Relaxed crystal structures

CdIn2SnP4 (I-4), relaxed in r2SCAN+rVV10:
{"group": "I-4", "cell": {"a": 5.867, "c": 11.77}, "sites": [["In", "2a", 0, 0, 0], ["In", "2c", 0, 0.5, 0.25], ["Sn", "2b", 0, 0, 0.5], ["Cd", "2d", 0, 0.5, 0.75], ["P", "8g", 0.2475, 0.2466, 0.6248]]}

HgInGaSnP4 (I-4), relaxed in r2SCAN+rVV10:
{"group": "I-4", "cell": {"a": 5.775, "c": 11.424}, "sites": [["Hg", "2a", 0, 0, 0], ["Sn", "2b", 0, 0, 0.5], ["Ga", "2c", 0, 0.5, 0.25], ["In", "2d", 0, 0.5, 0.75], ["P", "8g", 0.2386, 0.266, 0.1297]]}

HgInGaSnP4 (I-4), relaxed in HSEsol:
{"group": "I-4", "cell": {"a": 5.742, "c": 11.365}, "sites": [["Hg", "2a", 0, 0, 0], ["Sn", "2b", 0, 0, 0.5], ["Ga", "2c", 0, 0.5, 0.25], ["In", "2d", 0, 0.5, 0.75], ["P", "8g", 0.2393, 0.2652, 0.1294]]}

HgZnSn2P4 (I-4), relaxed in r2SCAN+rVV10:
{"group": "I-4", "cell": {"a": 5.753, "c": 11.455}, "sites": [["Hg", "2a", 0, 0, 0], ["Sn", "2b", 0, 0, 0.5], ["Zn", "2c", 0, 0.5, 0.25], ["Sn", "2d", 0, 0.5, 0.75], ["P", "8g", 0.2413, 0.263, 0.1304]]}

HgIn2GaSnP5 (C2), relaxed in r2SCAN+rVV10:
{"group": "C2", "cell": {"a": 5.786, "b": 28.736, "c": 5.808, "beta": 89.99}, "sites": [["Hg", "2a", 0, 0, 0], ["Sn", "2b", 0, 0.4987, 0.5], ["Ga", "2b", 0, 0.0978, 0.5], ["In", "2a", 0, 0.5987, 0], ["Hg", "2b", 0, 0.6961, 0.5], ["Sn", "2a", 0, 0.1978, 0], ["In", "2b", 0, 0.2961, 0.5], ["Ga", "2a", 0, 0.7961, 0], ["In", "2a", 0, 0.3945, 0], ["In", "2b", 0, 0.8975, 0.5], ["P", "4c", 0.2413, 0.0506, 0.2656], ["P", "4c", 0.7681, 0.1458, 0.2604], ["P", "4c", 0.7361, 0.2484, 0.7635], ["P", "4c", 0.2679, 0.3438, 0.76], ["P", "4c", 0.2448, 0.448, 0.2478]]}

HgZnSnGeP4 (I-4), relaxed in r2SCAN+rVV10:
{"group": "I-4", "cell": {"a": 5.666, "c": 11.07}, "sites": [["Hg", "2a", 0, 0, 0], ["Ge", "2b", 0, 0, 0.5], ["Zn", "2c", 0, 0.5, 0.25], ["Sn", "2d", 0, 0.5, 0.75], ["P", "8g", 0.2545, 0.2777, 0.1246]]}

Hg2In3AlSn2P8 (P-4), relaxed in r2SCAN+rVV10:
{"group": "P-4", "cell": {"a": 5.835, "c": 11.547}, "sites": [["Al", "1a", 0, 0, 0], ["In", "1c", 0.5, 0.5, 0], ["In", "1b", 0, 0, 0.5], ["In", "1d", 0.5, 0.5, 0.5], ["Hg", "2g", 0, 0.5, 0.2432], ["Sn", "2g", 0, 0.5, 0.7542], ["P", "4h", 0.2416, 0.2339, 0.1174], ["P", "4h", 0.2531, 0.7509, 0.3714]]}

Hg3CdIn3Ga3Sn4P14 (C2), relaxed in r2SCAN+rVV10:
{"group": "C2", "cell": {"a": 5.799, "b": 40.073, "c": 5.784, "beta": 90}, "sites": [["Hg", "2a", 0, 0, 0], ["Sn", "2b", 0, 0.4966, 0.5], ["Ga", "2b", 0, 0.069, 0.5], ["In", "2a", 0, 0.5688, 0], ["Hg", "2b", 0, 0.6397, 0.5], ["Sn", "2a", 0, 0.1401, 0], ["In", "2b", 0, 0.2111, 0.5], ["Ga", "2a", 0, 0.7109, 0], ["Hg", "2a", 0, 0.2821, 0], ["Sn", "2b", 0, 0.782, 0.5], ["Ga", "2b", 0, 0.3538, 0.5], ["In", "2a", 0, 0.8522, 0], ["Cd", "2b", 0, 0.924, 0.5], ["Sn", "2a", 0, 0.4245, 0], ["P", "4c", 0.2421, 0.0348, 0.27], ["P", "4c", 0.7668, 0.1031, 0.2603], ["P", "4c", 0.7385, 0.1768, 0.7652], ["P", "4c", 0.2664, 0.2452, 0.762], ["P", "4c", 0.2373, 0.3189, 0.2679], ["P", "4c", 0.763, 0.3872, 0.2566], ["P", "4c", 0.7479, 0.4613, 0.7557]]}

Hg2Zn2Sn3GeP8 (P-4), relaxed in r2SCAN+rVV10:
{"group": "P-4", "cell": {"a": 5.709, "c": 11.27}, "sites": [["Hg", "1a", 0, 0, 0], ["Ge", "1c", 0.5, 0.5, 0], ["Sn", "1b", 0, 0, 0.5], ["Hg", "1d", 0.5, 0.5, 0.5], ["Zn", "2g", 0, 0.5, 0.2431], ["Sn", "2g", 0, 0.5, 0.7557], ["P", "4h", 0.254, 0.2757, 0.1213], ["P", "4h", 0.765, 0.2582, 0.3662]]}

HgIn2GaSnP5 (C2221), relaxed in r2SCAN+rVV10:
{"group": "C222_1", "cell": {"a": 5.783, "b": 28.735, "c": 5.813}, "sites": [["Hg", "4b", 0, 0.1463, 0.25], ["In", "4b", 0, 0.5473, 0.25], ["In", "4b", 0, 0.7514, 0.25], ["Ga", "4b", 0, 0.9518, 0.25], ["Sn", "4b", 0, 0.353, 0.25], ["P", "4a", 0.7788, 0, 0], ["P", "8c", 0.2408, 0.0954, 0.9851], ["P", "8c", 0.2444, 0.302, 0.9986]]}

HgIn2GaSnP5 (P21), relaxed in r2SCAN+rVV10:
{"group": "P2_1", "cell": {"a": 8.163, "b": 6.714, "c": 20.386, "beta": 120.23}, "sites": [["In", "2a", 0.1695, 0.0027, 0.933], ["In", "2a", 0.6591, 0.0037, 0.932], ["Hg", "2a", 0.1808, 0.0066, 0.1444], ["Sn", "2a", 0.6713, 0.0023, 0.134], ["Ga", "2a", 0.1679, -0.0014, 0.3361], ["In", "2a", 0.6779, 0, 0.3403], ["Ga", "2a", 0.1648, -0.0024, 0.5303], ["In", "2a", 0.6628, -0.0008, 0.531], ["Hg", "2a", 0.1563, 0.0081, 0.7262], ["Sn", "2a", 0.6615, -0.0003, 0.7273], ["P", "2a", 0.1597, 0.3803, 0.9319], ["P", "2a", 0.6643, 0.3811, 0.9298], ["P", "2a", 0.1735, 0.3829, 0.1371], ["P", "2a", 0.6747, 0.3746, 0.1384], ["P", "2a", 0.1722, 0.3527, 0.336], ["P", "2a", 0.6768, 0.3819, 0.343], ["P", "2a", 0.144, 0.3549, 0.526], ["P", "2a", 0.6851, 0.3829, 0.537], ["P", "2a", 0.1514, 0.3852, 0.7296], ["P", "2a", 0.6638, 0.3753, 0.7216]]}
